Relaxed structures from a DFT study of Cr on Ga's site at the threading mixed (a+c) dislocation in GaN (P63mc)

They can include metastable forms and reference structures, such as a clean host or a free molecule. Learned potentials proposed many of the starting structures, and made any amorphous part.

The defect in the dipole's cell (CrGa335N336, charge -1, net moment 4 μB), relaxed in r2SCAN:
672
Lattice="19.2073 -19.3712 2.4399 18.9034 19.3712 -3.2153 0 0 10.3674" pbc="T T T"
N 16.957 11.996 -1.87
N 21.715 9.216 -1.768
N 20.172 11.986 -1.757
N 23.34 11.995 -1.787
N 15.483 14.846 -1.819
N 18.73 14.771 -1.664
Ga 13.679 10.165 -1.56
N 21.922 14.763 -1.637
Ga 28.054 7.45 -1.476
N 17.45 17.576 -1.455
Ga 26.456 10.163 -1.356
N 20.626 17.538 -1.439
Ga 16.895 10.119 -1.278
Ga 15.339 12.95 -1.324
Ga 24.921 7.424 -1.184
Ga 23.303 10.159 -1.171
Ga 24.94 12.915 -1.179
Ga 26.639 4.717 -1.104
Ga 18.55 7.35 -1.135
Ga 21.763 7.388 -1.076
Ga 20.117 10.134 -1.145
Ga 18.574 12.901 -1.131
Ga 21.775 12.908 -1.088
Ga 17.153 15.701 -1.01
Ga 20.345 4.613 -0.902
Ga 23.523 4.648 -0.925
Ga 20.358 15.673 -0.943
Ga 28.589 2.096 -0.79
Ga 35.309 0.999 -0.659
Ga 32.171 1.292 -0.654
Ga 25.46 1.914 -0.683
Ga 19.078 18.455 -0.725
Ga 19.145 1.822 -0.611
Ga 22.306 1.866 -0.621
Ga 30.314 -0.522 -0.512
Ga 21.061 -0.927 -0.287
Ga 24.222 -0.89 -0.318
Ga 27.361 -0.809 -0.342
N 7.067 4.641 -0.291
N 32.501 4.818 -0.291
Ga 12.85 0.544 -0.127
Ga 34.13 3.816 -0.105
N 10.335 4.577 -0.127
N 8.854 7.397 -0.073
Ga 26.212 -3.634 0.018
Ga 9.877 0.841 0.024
Ga 3.558 0.92 0.041
Ga 6.726 0.912 0.031
N 31.31 -4.395 0.108
N 10.52 10.209 0.089
Ga 29.485 -3.562 0.223
N 12.113 7.329 0.208
Ga 16.793 -3.797 0.326
Ga 5.435 3.695 0.253
Ga 8.644 3.665 0.32
N 29.536 4.812 0.331
N 13.687 4.42 0.379
Ga 7.207 6.469 0.444
N 13.724 10.179 0.413
Ga 11.914 3.582 0.54
N 27.984 7.475 0.465
Ga 10.425 6.415 0.627
N 15.332 7.282 0.586
N 26.408 10.185 0.588
N 15.378 12.969 0.644
Ga 31.276 -6.29 0.716
N 12.205 -4.77 0.737
N 16.92 10.123 0.688
Ga 15.399 -6.584 0.845
Ga 31.163 4.085 0.796
N 26.596 4.691 0.84
N 18.57 7.33 0.828
N 24.896 7.42 0.762
N 20.119 10.136 0.812
N 23.282 10.168 0.78
N 18.576 12.918 0.829
N 24.896 12.946 0.77
N 10.647 -7.439 0.899
N 17.145 4.502 0.941
Ga 29.608 6.615 0.936
N 21.765 7.376 0.879
Ga 12.08 9.207 0.856
N 21.752 12.929 0.866
N 33.48 -1.65 0.981
N 23.53 4.623 1.026
Ga 13.669 6.289 1.004
N 17.139 15.728 0.952
N 20.326 15.705 1.014
Ga 13.846 -9.268 1.091
N 20.374 4.581 1.058
Ga 28.02 9.279 1.084
Ga 13.697 12.054 1.064
N 7.553 -7.388 1.246
Ga 13.847 -4.051 1.195
Ga 33.125 -3.534 1.233
N 28.638 2.018 1.161
Ga 15.277 9.172 1.184
N 19.042 18.495 1.228
Ga 12.278 -6.581 1.348
N 9.225 -4.667 1.273
N 35.339 1.04 1.301
N 32.211 1.356 1.29
N 19.175 1.776 1.349
N 22.337 1.833 1.336
N 25.495 1.876 1.275
Ga 26.505 6.534 1.338
Ga 16.934 11.981 1.346
N 30.29 -0.54 1.414
N 16.02 1.623 1.367
Ga 28.197 3.846 1.45
Ga 16.954 6.398 1.409
Ga 18.511 9.199 1.406
Ga 24.881 9.251 1.355
Ga 23.34 11.993 1.446
Ga 15.455 14.8 1.393
Ga 10.699 -9.242 1.519
N 6.159 -4.608 1.497
Ga 23.375 6.48 1.533
Ga 21.718 9.226 1.462
Ga 20.157 11.977 1.469
N 11.197 -1.986 1.565
N 24.245 -0.925 1.637
N 27.372 -0.852 1.608
Ga 15.635 3.497 1.614
Ga 20.193 6.451 1.557
Ga 18.704 14.746 1.558
Ga 21.902 14.747 1.592
N 8.053 -1.852 1.681
N 14.76 -1.373 1.709
N 17.907 -1.064 1.732
N 21.085 -0.967 1.67
Ga 35.137 -0.847 1.72
Ga 25.14 3.735 1.697
Ga 9.166 -6.505 1.79
N 4.891 -1.833 1.754
N 12.833 0.568 1.804
Ga 18.823 3.651 1.757
Ga 22.004 3.698 1.78
N 34.139 3.878 1.821
Ga 17.428 17.535 1.768
Ga 20.599 17.513 1.788
Ga 10.831 -3.823 1.855
N 23.033 -3.713 1.946
Ga 32.112 -0.577 1.856
N 19.876 -3.752 2.027
N 26.237 -3.674 1.979
N 3.585 0.943 1.996
N 6.749 0.938 1.986
N 9.89 0.879 1.975
Ga 27.151 1.032 1.989
Ga 30.332 1.44 2.01
N 23.059 -14.724 2.114
Ga 7.765 -3.71 2.136
Ga 17.677 0.824 2.117
Ga 20.811 0.909 2.088
Ga 23.971 0.949 2.053
Ga 33.828 2.019 2.102
N 19.887 -14.716 2.179
N 24.822 -11.969 2.244
N 21.623 -6.487 2.191
N 24.815 -6.46 2.168
N 29.497 -3.561 2.164
N 5.46 3.718 2.211
N 21.626 -11.978 2.264
N 23.267 -9.225 2.257
N 26.483 -9.198 2.313
N 28.055 -6.402 2.314
N 16.772 -3.883 2.263
Ga 4.628 -3.692 2.252
Ga 29.041 -1.676 2.337
Ga 14.655 0.575 2.257
N 8.673 3.697 2.282
N 16.752 -14.644 2.364
N 18.471 -11.963 2.429
N 20.093 -9.244 2.36
N 18.474 -6.536 2.379
Ga 19.559 -1.885 2.447
Ga 22.72 -1.841 2.388
Ga 25.882 -1.792 2.376
Ga 12.873 -1.393 2.407
Ga 9.7 -1.003 2.383
Ga 6.516 -0.931 2.446
N 7.228 6.488 2.404
Ga 19.592 -18.446 2.509
Ga 16.392 -2.035 2.541
Ga 3.342 -0.923 2.48
N 11.943 3.593 2.496
N 16.937 -9.252 2.628
N 31.075 3.751 2.602
N 10.46 6.432 2.594
Ga 21.464 -15.683 2.712
N 31.343 -6.296 2.694
Ga 21.493 -4.622 2.693
Ga 24.668 -4.584 2.664
Ga 11.558 1.702 2.705
Ga 2.035 1.848 2.72
Ga 5.205 1.85 2.702
Ga 8.379 1.818 2.716
Ga 18.316 -15.668 2.815
Ga 23.219 -12.908 2.844
N 15.324 -11.925 2.769
Ga 23.238 -7.371 2.842
N 15.341 -6.558 2.783
Ga 27.924 -4.498 2.783
N 12.116 9.201 2.829
Ga 20.058 -12.916 2.934
Ga 21.696 -10.152 2.935
Ga 24.874 -10.126 2.905
Ga 26.442 -7.327 2.893
Ga 18.39 -4.681 2.865
Ga 7.092 4.614 2.931
Ga 32.673 4.703 2.892
N 29.557 6.534 2.877
Ga 28.084 -10.112 3.027
N 13.786 -9.233 3.031
Ga 20.09 -7.408 2.954
N 13.728 -3.781 3.015
N 13.736 6.304 2.982
N 27.974 9.243 3.026
N 13.72 12.067 3.037
Ga 18.552 -10.159 3.121
Ga 29.679 -7.272 3.129
Ga 10.352 4.533 3.087
Ga 8.849 7.38 3.143
Ga 16.931 -12.874 3.173
N 12.192 -11.879 3.235
Ga 16.969 -7.436 3.244
N 33.125 -3.528 3.191
N 15.311 9.173 3.156
N 12.214 -6.524 3.287
Ga 15.319 -4.719 3.339
Ga 31.373 -4.43 3.349
N 26.455 6.49 3.282
N 24.855 9.233 3.302
Ga 10.489 10.196 3.301
N 16.957 11.996 3.314
N 28.117 3.757 3.387
N 16.984 6.378 3.376
Ga 12.08 7.3 3.418
N 18.528 9.196 3.367
N 21.714 9.216 3.416
N 20.172 11.986 3.427
N 23.339 11.995 3.396
N 15.483 14.846 3.365
Ga 15.413 -10.136 3.462
N 10.635 -9.2 3.461
N 15.553 3.515 3.546
N 20.186 6.427 3.515
N 23.345 6.449 3.484
N 18.73 14.77 3.52
N 21.922 14.763 3.546
Ga 13.816 -12.78 3.64
N 25.081 3.683 3.645
Ga 13.759 4.424 3.628
Ga 29.731 4.736 3.589
Ga 13.679 10.165 3.624
Ga 13.84 -7.439 3.686
N 9.104 -6.461 3.733
N 35.11 -0.813 3.672
N 18.78 3.619 3.714
N 21.957 3.655 3.734
Ga 28.051 7.447 3.707
N 20.627 17.537 3.745
N 17.453 17.573 3.728
N 10.735 -3.739 3.791
N 32.087 -0.564 3.793
Ga 15.297 7.29 3.797
Ga 26.455 10.163 3.828
Ga 12.264 -10.096 3.895
N 27.083 0.975 3.949
N 30.265 1.324 3.945
Ga 16.894 10.119 3.906
Ga 15.339 12.95 3.86
Ga 12.351 -4.724 3.983
N 20.758 0.859 4.041
N 23.909 0.896 4.009
N 33.83 2.084 4.043
Ga 18.55 7.35 4.048
Ga 24.919 7.425 4
Ga 20.116 10.134 4.039
Ga 23.302 10.159 4.013
Ga 24.939 12.915 4.005
Ga 10.708 -7.411 4.143
N 7.699 -3.66 4.082
N 17.627 0.785 4.066
Ga 26.627 4.719 4.084
Ga 21.762 7.389 4.108
Ga 18.573 12.9 4.053
Ga 21.775 12.908 4.096
N 4.579 -3.653 4.204
Ga 33.466 -1.727 4.197
N 14.62 0.549 4.19
Ga 17.093 4.554 4.154
Ga 17.154 15.7 4.175
Ga 20.358 15.673 4.241
N 22.668 -1.892 4.342
N 25.832 -1.849 4.332
N 28.964 -1.769 4.293
N 12.821 -1.323 4.343
N 9.641 -0.953 4.342
Ga 20.344 4.613 4.282
Ga 23.519 4.648 4.26
N 19.508 -1.939 4.402
N 3.294 -0.883 4.435
N 6.459 -0.885 4.402
Ga 28.588 2.087 4.394
N 19.618 -18.416 4.465
Ga 7.577 -7.384 4.487
Ga 9.254 -4.688 4.517
N 16.39 -2.113 4.492
Ga 35.325 0.973 4.531
Ga 32.175 1.281 4.533
Ga 25.46 1.912 4.498
Ga 19.079 18.453 4.458
N 21.443 -4.663 4.645
N 24.639 -4.62 4.624
Ga 15.99 1.716 4.587
Ga 19.145 1.822 4.573
Ga 22.305 1.865 4.562
N 21.488 -15.66 4.665
Ga 6.151 -4.622 4.733
Ga 30.317 -0.537 4.659
N 11.494 1.78 4.664
N 1.991 1.888 4.674
N 5.162 1.889 4.657
N 8.338 1.864 4.673
N 18.338 -15.636 4.762
N 23.229 -12.891 4.799
N 23.217 -7.387 4.797
N 18.314 -4.738 4.81
N 27.91 -4.553 4.752
Ga 11.147 -2.068 4.798
Ga 27.362 -0.811 4.842
N 32.585 4.792 4.821
N 20.054 -12.898 4.883
N 21.682 -10.149 4.886
N 24.877 -10.123 4.863
N 20.045 -7.427 4.901
N 26.443 -7.345 4.857
Ga 8.023 -1.883 4.908
Ga 14.733 -1.283 4.947
Ga 21.061 -0.927 4.897
Ga 24.222 -0.89 4.866
N 7.07 4.641 4.893
N 28.106 -10.113 4.993
Ga 4.863 -1.854 4.983
Ga 17.886 -0.996 4.954
Ga 34.197 3.779 5.003
N 16.91 -12.847 5.112
N 18.518 -10.155 5.065
N 29.713 -7.289 5.103
Ga 12.85 0.545 5.056
N 10.336 4.578 5.056
N 8.855 7.397 5.11
Ga 18.078 -17.5 5.221
N 16.902 -7.465 5.187
Ga 23.011 -3.678 5.173
Ga 26.212 -3.635 5.201
Ga 9.878 0.842 5.207
Ga 3.561 0.918 5.224
Ga 6.727 0.912 5.215
Ga 23.1 -14.752 5.342
N 15.201 -4.809 5.278
N 31.309 -4.394 5.292
Ga 19.863 -3.709 5.259
N 10.52 10.208 5.273
Ga 19.949 -14.754 5.411
N 15.36 -10.15 5.403
Ga 21.625 -6.46 5.423
Ga 24.801 -6.432 5.394
Ga 29.483 -3.564 5.406
Ga 5.439 3.695 5.437
N 12.113 7.329 5.391
Ga 21.66 -11.99 5.497
Ga 24.836 -11.978 5.47
Ga 23.276 -9.215 5.487
Ga 26.473 -9.193 5.535
Ga 28.021 -6.382 5.532
Ga 16.793 -3.797 5.509
Ga 8.646 3.665 5.503
N 29.628 4.765 5.533
Ga 16.863 -14.695 5.604
N 13.768 -12.822 5.574
Ga 20.122 -9.235 5.597
N 13.766 -7.475 5.626
Ga 18.497 -6.506 5.62
N 13.688 4.421 5.562
Ga 7.208 6.469 5.628
N 28.001 7.459 5.646
N 13.724 10.179 5.597
Ga 18.528 -11.981 5.667
Ga 11.915 3.582 5.724
N 12.204 -10.132 5.836
Ga 10.425 6.415 5.811
N 15.332 7.282 5.77
N 26.415 10.179 5.772
N 15.378 12.971 5.828
Ga 16.988 -9.26 5.87
Ga 31.276 -6.29 5.9
N 12.205 -4.767 5.921
N 24.904 7.416 5.946
N 16.921 10.124 5.872
Ga 15.409 -11.961 6.011
Ga 15.399 -6.582 6.029
Ga 31.29 4.079 6.014
N 26.62 4.687 6.025
N 18.571 7.33 6.012
Ga 12.081 9.207 6.04
N 20.12 10.136 5.996
N 23.285 10.166 5.964
N 18.575 12.92 6.013
N 21.753 12.929 6.05
N 24.898 12.944 5.954
N 10.644 -7.434 6.083
N 17.146 4.502 6.124
Ga 29.629 6.591 6.109
N 21.768 7.375 6.063
N 17.136 15.734 6.136
N 33.484 -1.649 6.162
N 20.377 4.581 6.242
N 23.538 4.623 6.211
Ga 13.669 6.289 6.188
Ga 13.697 12.054 6.248
N 20.326 15.706 6.197
Ga 13.846 -9.264 6.274
N 28.637 2.002 6.345
Ga 28.028 9.267 6.266
N 7.552 -7.387 6.43
Ga 13.847 -4.049 6.38
Ga 33.124 -3.534 6.416
Ga 15.278 9.172 6.367
N 19.039 18.498 6.413
Ga 12.28 -11.925 6.488
Ga 12.278 -6.578 6.532
N 9.224 -4.665 6.457
N 35.341 1.027 6.492
N 32.19 1.372 6.475
N 19.176 1.776 6.532
N 22.338 1.833 6.519
N 25.495 1.875 6.456
Ga 26.516 6.531 6.523
Ga 24.884 9.249 6.539
Ga 16.934 11.982 6.53
N 30.299 -0.571 6.591
N 16.021 1.623 6.55
Ga 28.229 3.839 6.622
Ga 16.955 6.398 6.593
Ga 18.512 9.2 6.589
Ga 21.72 9.226 6.646
Ga 23.341 11.992 6.63
Ga 15.453 14.803 6.577
Ga 10.695 -9.236 6.705
N 6.158 -4.608 6.681
N 11.197 -1.985 6.749
Ga 20.195 6.451 6.741
Ga 23.379 6.48 6.716
Ga 20.157 11.978 6.653
Ga 18.702 14.749 6.742
N 24.246 -0.925 6.821
N 27.375 -0.853 6.793
Ga 15.636 3.497 6.798
Ga 21.902 14.748 6.775
N 8.052 -1.851 6.865
N 4.891 -1.833 6.938
N 14.759 -1.374 6.893
N 17.907 -1.064 6.916
N 21.086 -0.967 6.854
Ga 35.141 -0.854 6.91
Ga 18.825 3.651 6.94
Ga 25.153 3.735 6.88
N 34.175 3.855 6.897
Ga 9.165 -6.503 6.974
Ga 10.83 -3.822 7.039
Ga 32.121 -0.582 7.042
N 12.834 0.569 6.987
Ga 22.009 3.698 6.964
Ga 17.423 17.544 6.954
Ga 20.596 17.516 6.971
N 23.033 -3.712 7.13
N 18.037 -17.453 7.176
N 19.876 -3.752 7.21
N 26.237 -3.675 7.162
N 3.585 0.942 7.18
N 6.749 0.938 7.17
N 9.89 0.879 7.159
Ga 23.971 0.95 7.237
Ga 27.142 1.03 7.176
Ga 30.299 1.363 7.17
N 23.065 -14.724 7.296
Ga 7.764 -3.709 7.32
N 29.496 -3.568 7.349
Ga 17.677 0.824 7.301
Ga 20.811 0.909 7.272
Ga 33.828 2.031 7.265
N 19.904 -14.718 7.36
N 21.631 -11.978 7.447
N 24.824 -11.968 7.428
N 23.268 -9.224 7.441
N 21.624 -6.487 7.374
N 24.815 -6.46 7.351
N 16.772 -3.884 7.447
Ga 4.628 -3.692 7.436
Ga 14.655 0.575 7.441
N 5.462 3.718 7.395
N 16.805 -14.639 7.535
N 20.095 -9.243 7.544
N 26.484 -9.199 7.496
N 28.054 -6.404 7.497
Ga 29.039 -1.688 7.526
N 8.674 3.697 7.466
N 18.48 -11.961 7.612
N 18.475 -6.536 7.563
Ga 19.559 -1.885 7.631
Ga 22.72 -1.84 7.572
Ga 25.882 -1.794 7.56
Ga 12.872 -1.392 7.591
Ga 9.7 -1.002 7.567
Ga 6.515 -0.931 7.63
N 7.228 6.488 7.588
Ga 19.598 -18.45 7.692
Ga 16.392 -2.036 7.725
Ga 3.342 -0.924 7.664
N 11.943 3.593 7.68
N 16.941 -9.251 7.812
Ga 24.668 -4.584 7.848
N 10.46 6.432 7.777
Ga 21.474 -15.684 7.896
N 31.344 -6.296 7.878
Ga 21.494 -4.622 7.876
Ga 11.558 1.702 7.889
Ga 2.035 1.847 7.904
Ga 5.205 1.85 7.885
Ga 8.379 1.818 7.899
N 31.172 3.845 7.852
Ga 18.341 -15.673 8.003
Ga 23.222 -12.908 8.028
N 15.346 -11.927 7.952
Ga 23.239 -7.371 8.026
N 15.342 -6.56 7.967
Ga 18.39 -4.681 8.049
Ga 27.922 -4.502 7.968
N 29.554 6.542 8.046
N 12.117 9.201 8.012
Ga 20.065 -12.918 8.116
Ga 21.698 -10.152 8.119
Ga 24.874 -10.126 8.089
Ga 20.091 -7.407 8.138
Ga 26.442 -7.329 8.077
Ga 7.093 4.614 8.115
Cr 32.802 4.665 8.142
Ga 28.084 -10.112 8.211
N 13.79 -9.238 8.213
N 13.728 -3.783 8.201
N 13.736 6.304 8.166
N 27.975 9.243 8.207
N 13.72 12.067 8.221
Ga 18.556 -10.159 8.304
Ga 29.679 -7.272 8.313
Ga 10.352 4.533 8.27
Ga 8.849 7.38 8.327
N 15.311 9.173 8.339
Ga 16.948 -12.881 8.358
N 12.222 -11.898 8.427
Ga 16.971 -7.437 8.428
N 33.122 -3.524 8.374
N 12.215 -6.528 8.471
Ga 15.319 -4.721 8.523
Ga 31.372 -4.431 8.533
N 26.459 6.489 8.467
N 24.857 9.233 8.486
Ga 10.489 10.196 8.485
Ga 15.419 -10.139 8.644
N 10.644 -9.21 8.646
N 28.131 3.756 8.555
N 16.984 6.378 8.559
Ga 12.08 7.301 8.602
N 18.529 9.196 8.551
N 15.553 3.515 8.73
N 20.187 6.427 8.698
N 23.346 6.449 8.667
Ga 13.854 -12.814 8.808
N 25.087 3.683 8.827
Ga 13.759 4.424 8.812
Ga 29.734 4.763 8.768
Ga 13.842 -7.443 8.868
N 9.107 -6.465 8.917
N 35.103 -0.8 8.863
N 18.781 3.619 8.898
N 21.96 3.655 8.918
N 10.736 -3.741 8.974
N 32.085 -0.553 8.976
Ga 15.297 7.29 8.981
Ga 12.274 -10.109 9.08
N 27.084 0.978 9.135
N 30.265 1.34 9.11
Ga 12.351 -4.726 9.166
N 20.758 0.859 9.225
N 23.909 0.897 9.193
N 33.809 2.134 9.225
Ga 10.711 -7.417 9.327
N 7.7 -3.662 9.266
N 17.627 0.785 9.25
Ga 17.094 4.554 9.338
N 4.58 -3.654 9.387
Ga 33.462 -1.721 9.386
N 14.62 0.549 9.374
N 22.668 -1.892 9.526
N 25.833 -1.848 9.515
N 28.969 -1.763 9.479
N 12.821 -1.323 9.526
N 9.641 -0.954 9.526
N 19.62 -18.419 9.648
N 19.508 -1.94 9.585
N 3.293 -0.882 9.619
N 6.459 -0.886 9.585
Ga 7.579 -7.389 9.67
Ga 9.255 -4.691 9.7
N 16.39 -2.114 9.675
N 21.491 -15.661 9.849
N 21.443 -4.663 9.828
N 24.639 -4.619 9.808
Ga 15.99 1.715 9.771
N 11.494 1.78 9.847
N 5.16 1.89 9.84
Ga 6.152 -4.624 9.916
N 27.911 -4.552 9.937
N 1.986 1.889 9.858
N 8.337 1.864 9.856
N 18.35 -15.641 9.952
N 23.23 -12.891 9.983
N 24.878 -10.123 10.047
N 23.217 -7.387 9.981
N 26.444 -7.345 10.041
N 18.313 -4.74 9.994
Ga 11.147 -2.069 9.982
N 20.057 -12.899 10.066
N 21.682 -10.149 10.07
N 20.044 -7.428 10.085
Ga 8.022 -1.884 10.092
Ga 14.733 -1.283 10.13
Ga 17.886 -0.996 10.138
N 18.518 -10.159 10.249
N 28.106 -10.112 10.176
Ga 4.862 -1.854 10.166
N 16.917 -12.859 10.301
N 29.713 -7.289 10.287
Ga 18.079 -17.504 10.404
N 16.901 -7.469 10.371
Ga 19.863 -3.71 10.443
Ga 23.011 -3.678 10.357
Ga 23.101 -14.752 10.527
N 15.202 -4.811 10.461
Ga 19.953 -14.754 10.597
N 15.359 -10.159 10.586
Ga 21.624 -6.46 10.607
Ga 24.801 -6.432 10.578
Ga 21.661 -11.99 10.681
Ga 24.837 -11.978 10.654
Ga 23.276 -9.214 10.671
Ga 26.473 -9.192 10.719
Ga 28.021 -6.381 10.716
Ga 16.855 -14.713 10.776
N 13.782 -12.87 10.753
Ga 20.121 -9.236 10.781
N 13.767 -7.479 10.809
Ga 18.496 -6.508 10.804
Ga 18.53 -11.985 10.852
N 12.211 -10.144 11.019
Ga 16.987 -9.265 11.053
Ga 15.41 -11.97 11.192
Ga 12.29 -11.946 11.66
N 18.03 -17.448 12.358
